Relaxed surfaces of Ho4GaSbS9 (Aea2)

Miller indices refer to the conventional cell with roughly a = 13.4 Å, b = 13.8 Å, c = 14.0 Å. A slab's termination, or an adsorbate's site, needn't be the most stable one. Unless it was free, the lattice is the bulk crystal's, which may come from another functional.

A (010) slab with H added as an adsorbate (8 Ga, 1 H, 32 Ho, 72 S and 8 Sb atoms, net moment 1 μB), relaxed in RPBE with the first 92 atoms held:
121
Lattice="13.635 0 0 0 14.3796 0 0 0 29.2112" pbc="T T F"
S 10.032 1.475 6.604
S 10.42 8.664 6.604
S 6.105 6.716 6.671
S 0.713 13.906 6.671
S 2.799 5.003 6.908
S 4.018 12.193 6.908
S 13.075 3.146 6.978
S 7.378 10.336 6.978
Ho 10.597 3.729 7.849
Ho 9.856 10.918 7.849
Ho 12.366 0.598 7.898
Ho 8.086 7.788 7.898
Ga 1.15 4.089 8.149
Ho 4.039 7.067 8.102
Ga 5.668 11.279 8.149
Ho 2.779 14.257 8.102
S 5.369 0.952 8.151
S 1.448 8.142 8.151
Ho 8.18 0.681 8.372
S 7.892 3.405 8.404
Ho 12.273 7.87 8.372
S 12.56 10.595 8.404
Sb 4.803 3.442 8.48
Sb 2.015 10.631 8.48
S 10.213 6.194 8.925
S 10.24 13.384 8.925
S 2.548 2.561 9.425
S 4.27 9.751 9.425
S 0.112 5.413 9.815
S 6.705 12.603 9.815
S 11.106 2.536 10.132
S 9.346 9.725 10.132
S 7.129 6.916 10.275
S 13.323 14.106 10.275
S 3.687 6.152 10.588
S 3.13 13.342 10.588
Sb 7.986 3.555 10.868
Sb 12.467 10.745 10.868
S 5.462 3.313 10.999
S 1.356 10.503 10.999
Ho 5.261 0.536 11.14
S 8.062 1.024 11.076
Ho 1.556 7.726 11.14
S 12.391 8.214 11.076
Ga 12.551 3.977 11.282
Ga 7.902 11.167 11.282
Ho 10.921 0.03 11.502
Ho 9.531 7.22 11.502
Ho 2.713 4.03 12.085
Ho 4.105 11.22 12.085
Ho 1.228 0.052 12.401
Ho 5.589 7.242 12.401
S 0.376 2.73 12.533
S 6.442 9.92 12.533
S 11.149 5.247 12.655
S 9.304 12.437 12.655
S 3.48 1.561 12.999
S 3.337 8.751 12.999
S 1.087 6.136 13.228
S 5.73 13.326 13.228
S 7.905 6.136 13.484
S 12.548 13.326 13.484
S 10.298 1.561 13.712
S 10.155 8.751 13.712
S 4.331 5.247 14.056
S 2.486 12.437 14.056
S 7.193 2.73 14.178
S 13.259 9.92 14.178
Ho 8.046 0.052 14.31
Ho 12.407 7.242 14.31
Ho 9.53 4.03 14.626
Ho 10.922 11.22 14.626
Ho 4.104 0.03 15.209
Ho 2.714 7.22 15.209
Ga 5.733 3.977 15.429
Ga 1.084 11.167 15.429
Ho 12.079 0.536 15.572
S 1.244 1.024 15.635
Ho 8.374 7.726 15.572
S 5.573 8.214 15.635
S 12.279 3.313 15.713
S 8.173 10.503 15.713
Sb 1.168 3.555 15.843
Sb 5.649 10.745 15.843
S 10.505 6.152 16.123
S 9.948 13.342 16.123
S 0.312 6.916 16.437
S 6.506 14.106 16.437
S 4.289 2.536 16.579
S 2.529 9.725 16.579
S 6.93 5.413 16.896
S 13.523 12.603 16.896
S 9.438 2.66 17.291
S 11.112 9.73 17.284
S 3.411 6.195 17.787
S 3.412 13.352 17.78
Sb 8.88 10.586 18.234
Ho 1.29 0.623 18.313
S 1.004 3.385 18.318
Ho 5.476 7.891 18.339
S 5.748 10.605 18.313
Sb 11.61 3.727 18.378
S 12.254 0.822 18.46
Ga 8.172 4.212 18.451
S 8.293 8.105 18.548
Ho 10.936 6.97 18.595
Ga 12.487 11.278 18.562
Ho 9.729 14.274 18.628
Ho 5.51 0.536 18.756
Ho 3.561 3.715 18.82
Ho 1.28 7.787 18.81
Ho 3.04 10.901 18.865
S 6.269 3.273 19.578
S 0.562 10.328 19.738
S 10.803 12.115 19.828
S 9.587 5.043 19.965
S 3.241 1.457 20.095
S 12.986 6.672 20.087
S 3.615 8.648 20.115
S 7.589 14.22 20.072
H 6.659 2.974 20.839

A (010) slab with H added as an adsorbate (8 Ga, 1 H, 32 Ho, 72 S and 8 Sb atoms, net moment 1 μB), relaxed in RPBE with the first 92 atoms held:
121
Lattice="13.635 0 0 0 14.3796 0 0 0 29.2112" pbc="T T F"
S 10.032 1.475 6.604
S 10.42 8.664 6.604
S 6.105 6.716 6.671
S 0.713 13.906 6.671
S 2.799 5.003 6.908
S 4.018 12.193 6.908
S 13.075 3.146 6.978
S 7.378 10.336 6.978
Ho 10.597 3.729 7.849
Ho 9.856 10.918 7.849
Ho 12.366 0.598 7.898
Ho 8.086 7.788 7.898
Ga 1.15 4.089 8.149
Ho 4.039 7.067 8.102
Ga 5.668 11.279 8.149
Ho 2.779 14.257 8.102
S 5.369 0.952 8.151
S 1.448 8.142 8.151
Ho 8.18 0.681 8.372
S 7.892 3.405 8.404
Ho 12.273 7.87 8.372
S 12.56 10.595 8.404
Sb 4.803 3.442 8.48
Sb 2.015 10.631 8.48
S 10.213 6.194 8.925
S 10.24 13.384 8.925
S 2.548 2.561 9.425
S 4.27 9.751 9.425
S 0.112 5.413 9.815
S 6.705 12.603 9.815
S 11.106 2.536 10.132
S 9.346 9.725 10.132
S 7.129 6.916 10.275
S 13.323 14.106 10.275
S 3.687 6.152 10.588
S 3.13 13.342 10.588
Sb 7.986 3.555 10.868
Sb 12.467 10.745 10.868
S 5.462 3.313 10.999
S 1.356 10.503 10.999
Ho 5.261 0.536 11.14
S 8.062 1.024 11.076
Ho 1.556 7.726 11.14
S 12.391 8.214 11.076
Ga 12.551 3.977 11.282
Ga 7.902 11.167 11.282
Ho 10.921 0.03 11.502
Ho 9.531 7.22 11.502
Ho 2.713 4.03 12.085
Ho 4.105 11.22 12.085
Ho 1.228 0.052 12.401
Ho 5.589 7.242 12.401
S 0.376 2.73 12.533
S 6.442 9.92 12.533
S 11.149 5.247 12.655
S 9.304 12.437 12.655
S 3.48 1.561 12.999
S 3.337 8.751 12.999
S 1.087 6.136 13.228
S 5.73 13.326 13.228
S 7.905 6.136 13.484
S 12.548 13.326 13.484
S 10.298 1.561 13.712
S 10.155 8.751 13.712
S 4.331 5.247 14.056
S 2.486 12.437 14.056
S 7.193 2.73 14.178
S 13.259 9.92 14.178
Ho 8.046 0.052 14.31
Ho 12.407 7.242 14.31
Ho 9.53 4.03 14.626
Ho 10.922 11.22 14.626
Ho 4.104 0.03 15.209
Ho 2.714 7.22 15.209
Ga 5.733 3.977 15.429
Ga 1.084 11.167 15.429
Ho 12.079 0.536 15.572
S 1.244 1.024 15.635
Ho 8.374 7.726 15.572
S 5.573 8.214 15.635
S 12.279 3.313 15.713
S 8.173 10.503 15.713
Sb 1.168 3.555 15.843
Sb 5.649 10.745 15.843
S 10.505 6.152 16.123
S 9.948 13.342 16.123
S 0.312 6.916 16.437
S 6.506 14.106 16.437
S 4.289 2.536 16.579
S 2.529 9.725 16.579
S 6.93 5.413 16.896
S 13.523 12.603 16.896
S 9.194 2.389 17.071
S 11.093 9.725 17.272
S 3.429 6.172 17.771
S 3.424 13.356 17.82
Ho 1.362 0.672 18.34
S 1.191 3.415 18.347
Ho 5.487 7.856 18.33
S 5.724 10.574 18.311
Sb 8.886 10.696 18.27
Ga 8.055 3.888 18.359
Ho 10.817 7.063 18.522
Ga 12.498 11.251 18.532
Ho 9.667 0.045 18.553
S 12.257 1.036 18.581
S 8.285 8.126 18.599
Ho 5.606 0.554 18.815
Ho 1.337 7.717 18.762
Ho 3.926 3.714 18.879
Ho 3.032 10.89 18.868
Sb 12.18 3.777 18.956
S 6.381 3.111 19.725
S 9.755 4.836 19.67
S 0.523 10.204 19.706
S 10.822 12.179 19.728
S 12.949 6.356 19.891
S 7.618 13.827 19.974
S 3.277 1.479 20.095
S 3.597 8.617 20.103
H 12.504 3.406 20.619

A (010) slab with H added as an adsorbate (8 Ga, 1 H, 32 Ho, 72 S and 8 Sb atoms, net moment 1 μB), relaxed in RPBE with the first 92 atoms held:
121
Lattice="13.635 0 0 0 14.3796 0 0 0 29.2112" pbc="T T F"
S 10.032 1.475 6.604
S 10.42 8.664 6.604
S 6.105 6.716 6.671
S 0.713 13.906 6.671
S 2.799 5.003 6.908
S 4.018 12.193 6.908
S 13.075 3.146 6.978
S 7.378 10.336 6.978
Ho 10.597 3.729 7.849
Ho 9.856 10.918 7.849
Ho 12.366 0.598 7.898
Ho 8.086 7.788 7.898
Ga 1.15 4.089 8.149
Ho 4.039 7.067 8.102
Ga 5.668 11.279 8.149
Ho 2.779 14.257 8.102
S 5.369 0.952 8.151
S 1.448 8.142 8.151
Ho 8.18 0.681 8.372
S 7.892 3.405 8.404
Ho 12.273 7.87 8.372
S 12.56 10.595 8.404
Sb 4.803 3.442 8.48
Sb 2.015 10.631 8.48
S 10.213 6.194 8.925
S 10.24 13.384 8.925
S 2.548 2.561 9.425
S 4.27 9.751 9.425
S 0.112 5.413 9.815
S 6.705 12.603 9.815
S 11.106 2.536 10.132
S 9.346 9.725 10.132
S 7.129 6.916 10.275
S 13.323 14.106 10.275
S 3.687 6.152 10.588
S 3.13 13.342 10.588
Sb 7.986 3.555 10.868
Sb 12.467 10.745 10.868
S 5.462 3.313 10.999
S 1.356 10.503 10.999
Ho 5.261 0.536 11.14
S 8.062 1.024 11.076
Ho 1.556 7.726 11.14
S 12.391 8.214 11.076
Ga 12.551 3.977 11.282
Ga 7.902 11.167 11.282
Ho 10.921 0.03 11.502
Ho 9.531 7.22 11.502
Ho 2.713 4.03 12.085
Ho 4.105 11.22 12.085
Ho 1.228 0.052 12.401
Ho 5.589 7.242 12.401
S 0.376 2.73 12.533
S 6.442 9.92 12.533
S 11.149 5.247 12.655
S 9.304 12.437 12.655
S 3.48 1.561 12.999
S 3.337 8.751 12.999
S 1.087 6.136 13.228
S 5.73 13.326 13.228
S 7.905 6.136 13.484
S 12.548 13.326 13.484
S 10.298 1.561 13.712
S 10.155 8.751 13.712
S 4.331 5.247 14.056
S 2.486 12.437 14.056
S 7.193 2.73 14.178
S 13.259 9.92 14.178
Ho 8.046 0.052 14.31
Ho 12.407 7.242 14.31
Ho 9.53 4.03 14.626
Ho 10.922 11.22 14.626
Ho 4.104 0.03 15.209
Ho 2.714 7.22 15.209
Ga 5.733 3.977 15.429
Ga 1.084 11.167 15.429
Ho 12.079 0.536 15.572
S 1.244 1.024 15.635
Ho 8.374 7.726 15.572
S 5.573 8.214 15.635
S 12.279 3.313 15.713
S 8.173 10.503 15.713
Sb 1.168 3.555 15.843
Sb 5.649 10.745 15.843
S 10.505 6.152 16.123
S 9.948 13.342 16.123
S 0.312 6.916 16.437
S 6.506 14.106 16.437
S 4.289 2.536 16.579
S 2.529 9.725 16.579
S 6.93 5.413 16.896
S 13.523 12.603 16.896
S 11.091 9.752 17.277
S 9.289 2.539 17.419
S 3.407 6.214 17.782
S 3.431 13.39 17.779
Sb 8.855 10.658 18.231
Ho 1.348 0.695 18.317
S 1.083 3.402 18.309
Ho 5.463 7.884 18.342
S 5.742 10.601 18.306
S 12.25 0.778 18.437
Ga 7.859 4.087 18.586
Ho 10.856 7.076 18.556
S 8.283 8.173 18.565
Ga 12.495 11.28 18.559
Ho 9.682 14.252 18.645
Ho 5.51 0.642 18.781
Ho 1.3 7.817 18.782
Ho 3.714 3.736 18.857
Ho 3.047 10.94 18.856
Sb 11.194 3.185 18.989
S 0.57 10.335 19.735
S 6.191 3.152 19.798
S 9.437 5.158 19.838
S 10.813 12.099 19.836
S 7.506 13.864 19.993
S 3.21 1.46 20.114
S 12.927 6.767 20.054
S 3.607 8.678 20.106
H 10.374 2.219 20.23

A (010) slab with H added as an adsorbate (8 Ga, 1 H, 32 Ho, 72 S and 8 Sb atoms, net moment 1 μB), relaxed in RPBE with the first 92 atoms held:
121
Lattice="13.635 0 0 0 14.3796 0 0 0 29.2112" pbc="T T F"
S 10.032 1.475 6.604
S 10.42 8.664 6.604
S 6.105 6.716 6.671
S 0.713 13.906 6.671
S 2.799 5.003 6.908
S 4.018 12.193 6.908
S 13.075 3.146 6.978
S 7.378 10.336 6.978
Ho 10.597 3.729 7.849
Ho 9.856 10.918 7.849
Ho 12.366 0.598 7.898
Ho 8.086 7.788 7.898
Ga 1.15 4.089 8.149
Ho 4.039 7.067 8.102
Ga 5.668 11.279 8.149
Ho 2.779 14.257 8.102
S 5.369 0.952 8.151
S 1.448 8.142 8.151
Ho 8.18 0.681 8.372
S 7.892 3.405 8.404
Ho 12.273 7.87 8.372
S 12.56 10.595 8.404
Sb 4.803 3.442 8.48
Sb 2.015 10.631 8.48
S 10.213 6.194 8.925
S 10.24 13.384 8.925
S 2.548 2.561 9.425
S 4.27 9.751 9.425
S 0.112 5.413 9.815
S 6.705 12.603 9.815
S 11.106 2.536 10.132
S 9.346 9.725 10.132
S 7.129 6.916 10.275
S 13.323 14.106 10.275
S 3.687 6.152 10.588
S 3.13 13.342 10.588
Sb 7.986 3.555 10.868
Sb 12.467 10.745 10.868
S 5.462 3.313 10.999
S 1.356 10.503 10.999
Ho 5.261 0.536 11.14
S 8.062 1.024 11.076
Ho 1.556 7.726 11.14
S 12.391 8.214 11.076
Ga 12.551 3.977 11.282
Ga 7.902 11.167 11.282
Ho 10.921 0.03 11.502
Ho 9.531 7.22 11.502
Ho 2.713 4.03 12.085
Ho 4.105 11.22 12.085
Ho 1.228 0.052 12.401
Ho 5.589 7.242 12.401
S 0.376 2.73 12.533
S 6.442 9.92 12.533
S 11.149 5.247 12.655
S 9.304 12.437 12.655
S 3.48 1.561 12.999
S 3.337 8.751 12.999
S 1.087 6.136 13.228
S 5.73 13.326 13.228
S 7.905 6.136 13.484
S 12.548 13.326 13.484
S 10.298 1.561 13.712
S 10.155 8.751 13.712
S 4.331 5.247 14.056
S 2.486 12.437 14.056
S 7.193 2.73 14.178
S 13.259 9.92 14.178
Ho 8.046 0.052 14.31
Ho 12.407 7.242 14.31
Ho 9.53 4.03 14.626
Ho 10.922 11.22 14.626
Ho 4.104 0.03 15.209
Ho 2.714 7.22 15.209
Ga 5.733 3.977 15.429
Ga 1.084 11.167 15.429
Ho 12.079 0.536 15.572
S 1.244 1.024 15.635
Ho 8.374 7.726 15.572
S 5.573 8.214 15.635
S 12.279 3.313 15.713
S 8.173 10.503 15.713
Sb 1.168 3.555 15.843
Sb 5.649 10.745 15.843
S 10.505 6.152 16.123
S 9.948 13.342 16.123
S 0.312 6.916 16.437
S 6.506 14.106 16.437
S 4.289 2.536 16.579
S 2.529 9.725 16.579
S 6.93 5.413 16.896
S 13.523 12.603 16.896
S 9.373 2.591 17.287
S 11.013 9.76 17.27
S 3.532 13.388 17.615
S 3.418 6.221 17.806
Sb 11.681 3.405 18.217
Sb 8.746 10.638 18.218
S 1.071 3.323 18.307
S 5.679 10.685 18.306
Ho 5.379 7.998 18.368
Ho 1.444 0.402 18.472
Ga 12.41 11.287 18.534
S 12.155 0.942 18.554
Ga 7.965 4.116 18.557
Ho 10.805 7.073 18.593
S 8.217 8.161 18.573
Ho 9.579 14.308 18.564
Ho 5.52 0.641 18.772
Ho 1.323 7.823 18.756
Ho 3.745 3.722 18.858
Ho 2.728 11.167 18.939
H 1.599 12.947 19.612
S 6.255 3.157 19.721
S 0.343 10.167 19.722
S 9.579 5.065 19.817
S 10.792 12.256 19.775
S 12.961 6.609 19.965
S 3.282 1.455 20.12
S 3.51 8.841 20.094
S 7.509 13.955 20.063

A (010) slab (8 Ga, 32 Ho, 72 S and 8 Sb atoms), relaxed in RPBE with the first 92 atoms held:
120
Lattice="13.635 0 0 0 14.3796 0 0 0 29.2112" pbc="T T F"
S 10.032 1.475 6.604
S 10.42 8.664 6.604
S 6.105 6.716 6.671
S 0.713 13.906 6.671
S 2.799 5.003 6.908
S 4.018 12.193 6.908
S 13.075 3.146 6.978
S 7.378 10.336 6.978
Ho 10.597 3.729 7.849
Ho 9.856 10.918 7.849
Ho 12.366 0.598 7.898
Ho 8.086 7.788 7.898
Ga 1.15 4.089 8.149
Ho 4.039 7.067 8.102
Ga 5.668 11.279 8.149
Ho 2.779 14.257 8.102
S 5.369 0.952 8.151
S 1.448 8.142 8.151
Ho 8.18 0.681 8.372
S 7.892 3.405 8.404
Ho 12.273 7.87 8.372
S 12.56 10.595 8.404
Sb 4.803 3.442 8.48
Sb 2.015 10.631 8.48
S 10.213 6.194 8.925
S 10.24 13.384 8.925
S 2.548 2.561 9.425
S 4.27 9.751 9.425
S 0.112 5.413 9.815
S 6.705 12.603 9.815
S 11.106 2.536 10.132
S 9.346 9.725 10.132
S 7.129 6.916 10.275
S 13.323 14.106 10.275
S 3.687 6.152 10.588
S 3.13 13.342 10.588
Sb 7.986 3.555 10.868
Sb 12.467 10.745 10.868
S 5.462 3.313 10.999
S 1.356 10.503 10.999
Ho 5.261 0.536 11.14
S 8.062 1.024 11.076
Ho 1.556 7.726 11.14
S 12.391 8.214 11.076
Ga 12.551 3.977 11.282
Ga 7.902 11.167 11.282
Ho 10.921 0.03 11.502
Ho 9.531 7.22 11.502
Ho 2.713 4.03 12.085
Ho 4.105 11.22 12.085
Ho 1.228 0.052 12.401
Ho 5.589 7.242 12.401
S 0.376 2.73 12.533
S 6.442 9.92 12.533
S 11.149 5.247 12.655
S 9.304 12.437 12.655
S 3.48 1.561 12.999
S 3.337 8.751 12.999
S 1.087 6.136 13.228
S 5.73 13.326 13.228
S 7.905 6.136 13.484
S 12.548 13.326 13.484
S 10.298 1.561 13.712
S 10.155 8.751 13.712
S 4.331 5.247 14.056
S 2.486 12.437 14.056
S 7.193 2.73 14.178
S 13.259 9.92 14.178
Ho 8.046 0.052 14.31
Ho 12.407 7.242 14.31
Ho 9.53 4.03 14.626
Ho 10.922 11.22 14.626
Ho 4.104 0.03 15.209
Ho 2.714 7.22 15.209
Ga 5.733 3.977 15.429
Ga 1.084 11.167 15.429
Ho 12.079 0.536 15.572
S 1.244 1.024 15.635
Ho 8.374 7.726 15.572
S 5.573 8.214 15.635
S 12.279 3.313 15.713
S 8.173 10.503 15.713
Sb 1.168 3.555 15.843
Sb 5.649 10.745 15.843
S 10.505 6.152 16.123
S 9.948 13.342 16.123
S 0.312 6.916 16.437
S 6.506 14.106 16.437
S 4.289 2.536 16.579
S 2.529 9.725 16.579
S 6.93 5.413 16.896
S 13.523 12.603 16.896
S 9.365 2.565 17.284
S 11.087 9.758 17.284
S 3.395 6.194 17.788
S 3.422 13.383 17.783
Sb 11.621 3.443 18.228
Sb 8.833 10.64 18.23
Ho 1.359 0.674 18.34
S 1.072 3.403 18.306
Ho 5.456 7.871 18.34
S 5.741 10.595 18.305
S 12.183 0.955 18.562
Ga 7.966 4.091 18.562
Ho 10.848 7.064 18.615
S 8.265 8.149 18.556
Ga 12.486 11.28 18.56
Ho 9.597 14.257 18.61
Ho 5.545 0.595 18.811
Ho 1.268 7.788 18.815
Ho 3.777 3.728 18.864
Ho 3.038 10.918 18.865
S 6.256 3.143 19.73
S 0.561 10.338 19.733
S 9.612 5.002 19.81
S 10.841 12.201 19.805
S 12.914 6.731 20.045
S 7.529 13.898 20.035
S 3.214 1.47 20.106
S 3.601 8.662 20.107

A (001) slab (8 Ga, 32 Ho, 72 S and 8 Sb atoms), relaxed in r2SCAN with the first 48 atoms held:
120
Lattice="13.445 0 0 0 13.7932 0 0 0 28.5853" pbc="T T F"
Sb 1.534 1.103 12.046
Sb 8.257 5.793 12.046
Sb 5.188 8 12.046
Sb 11.911 12.69 12.046
S 12.339 1.308 12.126
S 5.617 5.588 12.126
S 7.828 8.205 12.126
S 1.106 12.485 12.126
Ga 5.512 1.456 12.553
Ga 12.235 5.441 12.553
Ga 1.211 8.353 12.553
Ga 7.933 12.337 12.553
Ho 9.24 2.287 12.666
Ho 2.517 4.61 12.666
Ho 10.928 9.184 12.666
Ho 4.206 11.506 12.666
S 6.723 0 13.869
S 4.186 2.76 13.89
S 10.908 4.137 13.89
S 0 6.897 13.869
S 2.537 9.657 13.89
S 9.259 11.033 13.89
S 10.134 0.796 14.742
S 0.935 3.39 14.695
S 7.658 3.507 14.695
S 3.412 6.1 14.742
S 10.033 7.693 14.742
S 5.787 10.287 14.695
S 12.51 10.403 14.695
S 3.311 12.997 14.742
S 0 0 15.629
S 6.723 6.897 15.629
Ho 12.109 2.364 15.746
Ho 5.386 4.533 15.746
Ho 8.059 9.26 15.746
Ho 1.336 11.43 15.746
Ho 2.54 1.516 15.856
Ho 9.262 5.38 15.856
Ho 4.183 8.413 15.856
Ho 10.905 12.277 15.856
Ho 8.12 1.505 16.393
Ho 1.397 5.391 16.393
Ho 12.048 8.402 16.393
Ho 5.325 12.288 16.393
S 5.386 1.249 16.63
S 12.109 5.647 16.63
S 1.336 8.146 16.63
S 8.059 12.544 16.63
S 9.931 0.861 7.748
S 5.855 3.209 7.745
S 12.577 3.687 7.745
S 3.209 6.035 7.748
S 10.237 7.758 7.748
S 0.868 10.106 7.745
S 7.59 10.584 7.745
S 3.514 12.932 7.748
Ho 4.322 1.339 8.934
Ho 8.017 2.296 8.918
Ho 1.294 4.6 8.918
Ho 11.045 5.558 8.934
Ho 2.4 8.235 8.934
Ho 12.151 9.193 8.918
Ho 5.429 11.497 8.918
Ho 9.123 12.454 8.934
S 6.723 0 8.989
S 0 6.897 8.989
Ho 11.959 1.642 9.318
Ho 5.236 5.255 9.318
Ho 8.209 8.538 9.318
Ho 1.486 12.151 9.318
S 1.325 1.199 9.518
S 8.048 5.697 9.518
S 5.397 8.096 9.518
S 12.12 12.594 9.518
S 10.151 3.306 10.336
S 3.428 3.591 10.336
S 10.017 10.203 10.336
S 3.294 10.487 10.336
S 4.076 0.148 11.363
S 6.923 2.718 11.351
S 0.2 4.178 11.351
S 10.799 6.749 11.363
S 2.646 7.044 11.363
S 13.245 9.615 11.351
S 6.523 11.075 11.351
S 9.369 13.645 11.363
S 9.966 3.214 17.246
S 3.243 3.682 17.246
S 10.202 10.111 17.246
S 3.479 10.579 17.246
S 2.615 0.311 18.356
S 13.03 2.627 18.406
S 6.308 4.269 18.406
S 9.338 6.585 18.356
S 4.107 7.208 18.356
S 7.138 9.524 18.406
S 0.415 11.166 18.406
S 10.83 13.482 18.356
Sb 4.981 1.189 19.065
Sb 11.703 5.707 19.065
Sb 1.742 8.086 19.065
Sb 8.464 12.604 19.065
S 7.97 1.217 19.233
S 1.247 5.68 19.233
S 12.198 8.113 19.233
S 5.475 12.577 19.233
Ho 10.537 2.21 19.529
Ho 3.815 4.687 19.529
Ho 9.631 9.106 19.529
Ho 2.908 11.584 19.529
Ga 1.107 1.539 19.742
Ga 7.829 5.357 19.742
Ga 5.616 8.436 19.742
Ga 12.338 12.254 19.742
S 2.604 2.787 20.862
S 9.326 4.11 20.862
S 4.119 9.684 20.862
S 10.842 11.006 20.862
S 0 0 21.015
S 6.723 6.897 21.015

A (110) slab (12 Ga, 48 Ho, 108 S and 12 Sb atoms), relaxed in r2SCAN with the first 94 atoms held:
180
Lattice="14.0499 0 0 0 19.2619 0 0 0 31.7651" pbc="T T F"
S 1.83 4.898 12.14
Ho 3.054 14.204 12.484
S 11.446 1.975 12.832
S 8.05 6.467 12.847
S 11.49 7.583 12.779
S 1.025 16.182 12.765
S 3.594 19.097 12.774
S 6.115 9.669 12.897
Sb 3.674 9.912 12.937
S 0.978 12.512 12.883
Ho 6.89 4.005 13.005
Ga 10.192 9.433 12.952
S 8.003 12.583 12.956
S 11.446 11.344 13.088
S 11.49 17.5 13.072
Ho 6.353 19.159 13.12
Ho 6.999 15.083 13.276
Ho 14.024 18.502 13.675
Ho 13.378 14.426 13.831
S 4.421 2.98 13.863
Ho 13.915 10.318 13.946
S 4.465 16.085 13.879
S 0.978 1.741 13.995
Sb 10.699 4.412 14.014
Ga 3.167 4.89 13.999
S 8.003 1.811 14.068
S 13.14 4.654 14.054
S 1.025 7.856 14.105
S 4.421 12.348 14.119
S 4.465 6.74 14.172
S 10.619 14.488 14.178
S 8.05 17.404 14.186
Ho 10.079 0.119 14.467
S 8.855 9.425 14.812
Ho 6.89 11.465 15.122
Ho 6.999 7.318 15.19
Sb 10.699 12.462 15.554
S 5.42 -0.001 15.651
Ho 3.054 1.298 15.676
Ga 3.167 16.211 15.733
S 12.445 0.111 15.766
S 10.619 6.401 15.761
Ho 13.378 6.746 15.832
S 13.14 12.496 15.798
S 1.83 18.07 15.772
Ho 13.378 2.639 15.933
S 1.851 4.692 15.883
S 7.117 4.692 15.883
S 1.851 14.323 15.883
S 7.117 14.323 15.883
S 10.619 2.984 16.004
S 12.445 9.273 15.999
S 1.83 10.576 15.993
Ga 3.167 12.436 16.032
S 13.14 16.15 15.967
Ho 3.054 8.087 16.089
S 5.42 9.386 16.114
Sb 10.699 16.184 16.211
Ho 6.999 2.067 16.576
Ho 6.89 17.182 16.643
S 8.855 19.222 16.954
Ho 10.079 9.266 17.298
S 4.465 2.645 17.593
S 8.05 11.243 17.579
S 10.619 14.158 17.587
S 4.421 16.298 17.646
S 1.025 1.528 17.661
S 13.14 4.73 17.711
S 8.003 7.574 17.697
Ga 3.167 4.495 17.766
Sb 10.699 4.973 17.751
S 0.978 7.644 17.77
Ho 13.915 18.329 17.819
S 4.421 6.405 17.902
S 4.465 12.561 17.886
Ho 13.378 14.22 17.934
Ho 14.024 10.145 18.09
Ho 6.999 13.563 18.489
Ho 6.353 9.488 18.645
S 11.49 11.147 18.693
S 11.446 17.303 18.677
Ho 6.89 5.379 18.76
S 8.003 16.064 18.809
Sb 3.674 18.735 18.828
Ga 10.192 19.213 18.813
S 8.05 2.918 18.919
S 11.446 7.41 18.933
S 0.978 16.135 18.882
S 6.115 18.978 18.868
S 11.49 1.801 18.986
S 3.594 9.55 18.992
S 1.025 12.465 19
Ho 3.054 14.443 19.281
S 1.83 4.487 19.625
S 7.805 17.362 7.902
S 7.842 1.75 7.957
Ho 9.823 19.181 8.422
S 11.579 1.74 9.038
S 3.705 0.398 9.124
S 8.028 6.455 9.102
S 11.784 11.73 9.136
S 6.086 9.534 9.162
S 8.08 12.88 9.239
S 11.528 17.175 9.207
Ho 6.398 19.171 9.219
Ho 7.241 3.985 9.302
S 12.159 7.624 9.275
Sb 3.688 9.537 9.275
Ho 7.205 15.383 9.549
S 1.563 14.427 9.828
Ga 11.781 9.669 9.986
Ho 13.828 16.29 10.429
Ho 14.019 12.428 10.46
S 12.462 4.868 10.729
Ho 10.194 6.395 10.709
Sb 2.927 17.964 10.677
Ga 10.357 1.94 10.834
S 9.448 9.646 10.843
S 5.383 4.922 10.908
S 3.571 11.426 10.92
Ho 6.449 11.685 10.923
S 0.559 18.956 10.909
Ho 6.326 7.412 10.994
S 8.983 19.221 10.972
S 9.033 3.778 11.129
S 3.493 7.951 11.099
Ho 10.056 12.807 11.053
S 5.404 14.153 11.14
Ga 10.366 17.29 11.128
S 6.015 17.359 11.074
S 6.161 1.833 11.175
S 13.954 9.737 11.208
S 12.362 14.3 11.307
S 9.05 15.44 11.352
Sb 3.729 2.077 11.505
Ho 13.825 7.016 11.617
Ho 13.872 3.116 11.955
Ho 13.872 6.269 19.81
Ho 13.825 2.369 20.148
Sb 3.729 7.308 20.26
S 9.05 13.207 20.413
S 12.362 14.347 20.458
S 9.033 5.606 20.636
S 6.161 7.552 20.591
Ga 10.366 11.356 20.637
S 5.404 14.494 20.625
S 13.954 18.91 20.557
S 3.493 1.434 20.666
S 6.015 11.288 20.691
Ho 10.056 15.84 20.712
Ho 6.326 1.973 20.771
S 8.983 9.425 20.793
Ho 6.449 16.962 20.842
S 3.571 17.22 20.845
S 5.383 4.463 20.858
Ga 10.357 7.445 20.931
S 0.559 9.69 20.856
S 9.448 19.001 20.922
S 12.462 4.516 21.036
Ho 10.194 2.99 21.056
Sb 2.927 10.683 21.089
Ho 13.828 12.357 21.337
Ho 14.019 16.219 21.305
Ga 11.781 18.978 21.779
S 1.563 14.219 21.937
Ho 7.205 13.264 22.216
S 12.159 1.761 22.491
Ho 7.241 5.4 22.463
Ho 6.398 9.476 22.547
S 8.08 15.767 22.526
Sb 3.688 19.11 22.491
S 3.705 8.986 22.641
S 11.528 11.472 22.558
S 11.784 16.917 22.629
S 6.086 19.113 22.603
S 8.028 2.93 22.663
S 11.579 7.644 22.727
Ho 9.823 9.466 23.343
S 7.842 7.635 23.808
S 7.805 11.285 23.863
